Relaxed point defects in Ba2Pd9Sb3 (C2/c)

Each is one defect in a periodic cell, named by the atoms that it adds and removes. Nearby atoms may have rearranged, and its site needn't be the most stable one. Unless it was free, the lattice is the bulk crystal's, which may come from another functional.

One interstitial Co atom (Ba12CoPd54Sb18, net moment 1.5 μB), relaxed in PBEsol with the lattice free:
85
Lattice="4.8841 0.0211 -9.7761 14.0825 0.052 0.0821 6.9973 -11.94 0.0436" pbc="T T T"
Sb 10.714 -9.926 -9.671
Sb 15.384 -9.896 -9.703
Sb 20.12 -9.822 -9.669
Sb 13.022 -5.878 -9.7
Pd 20.203 -4.6 -9.669
Pd 17.789 -3.272 -9.657
Sb 10.761 -1.997 -9.662
Sb 15.447 -1.934 -9.698
Pd 13.117 -0.596 -9.707
Sb 17.778 -5.978 -9.638
Pd 22.501 -8.519 -9.072
Pd 15.394 -4.603 -9.064
Pd 8.373 -0.621 -9.121
Co 10.866 -7.386 -9.005
Pd 10.729 -4.661 -8.949
Pd 17.785 -0.555 -8.94
Pd 17.722 -8.543 -8.844
Ba 13.042 -11.145 -7.293
Pd 16.255 -10.458 -7.252
Pd 19.119 -10.491 -7.275
Ba 20.195 -7.16 -7.292
Ba 8.288 -3.224 -7.264
Pd 19.154 -2.48 -7.268
Pd 10.662 -0.904 -7.252
Ba 22.318 -11.181 -7.178
Ba 15.216 -7.165 -7.202
Pd 9.244 -6.47 -7.194
Pd 17.704 -4.878 -7.217
Ba 13.133 -3.234 -7.245
Pd 16.327 -2.477 -7.232
Pd 10.474 -8.913 -7.062
Pd 12.07 -6.43 -7.075
Pd 17.676 -8.541 -5.68
Pd 3.624 -0.631 -5.622
Pd 5.959 -4.617 -5.547
Pd 10.635 -4.595 -5.513
Pd 12.923 -8.577 -5.365
Pd 13.034 -0.619 -5.401
Pd 8.282 -8.585 -4.976
Sb 5.972 -1.913 -4.922
Pd 8.319 -0.6 -4.88
Pd 17.679 -11.2 -4.838
Sb 20.027 -9.873 -4.843
Sb 15.258 -9.849 -4.835
Sb 17.691 -6.003 -4.803
Sb 8.237 -5.835 -4.796
Pd 17.71 -3.257 -4.788
Sb 10.673 -1.995 -4.812
Sb 15.352 -1.879 -4.773
Sb 10.634 -10.035 -4.729
Sb 12.987 -5.919 -4.653
Pd 15.345 -4.61 -4.738
Pd 10.606 -7.252 -4.559
Pd 12.951 -11.239 -4.172
Pd 19.984 -7.223 -4.211
Pd 12.982 -3.248 -4.171
Pd 8.31 -3.26 -4.088
Pd 22.34 -11.229 -3.995
Pd 15.303 -7.299 -4.024
Pd 6.811 -9.429 -2.462
Ba 17.578 -8.853 -2.469
Ba 5.799 -4.382 -2.482
Pd 9.639 -9.34 -2.396
Pd 8.272 -6.942 -2.432
Pd 16.782 -5.458 -2.35
Pd 6.853 -1.395 -2.382
Pd 9.679 -1.352 -2.384
Ba 3.66 -0.719 -2.414
Pd 15.196 -10.942 -2.34
Ba 12.846 -8.631 -2.28
Pd 13.926 -5.342 -2.258
Ba 10.673 -4.633 -2.347
Pd 15.43 -3.009 -2.346
Ba 12.894 -0.662 -2.323
Pd 5.584 -7.094 -1.594
Pd 8.201 -11.284 -0.708
Pd 15.299 -7.284 -0.675
Pd 8.221 -3.314 -0.649
Pd 10.557 -7.254 -0.502
Pd 3.574 -3.315 -0.526
Pd 17.607 -11.215 -0.446
Pd 8.127 -8.556 -0.139
Sb 3.65 -6.018 -0.003
Sb 1.186 -1.938 -0.001
Pd 12.847 -11.231 0.055
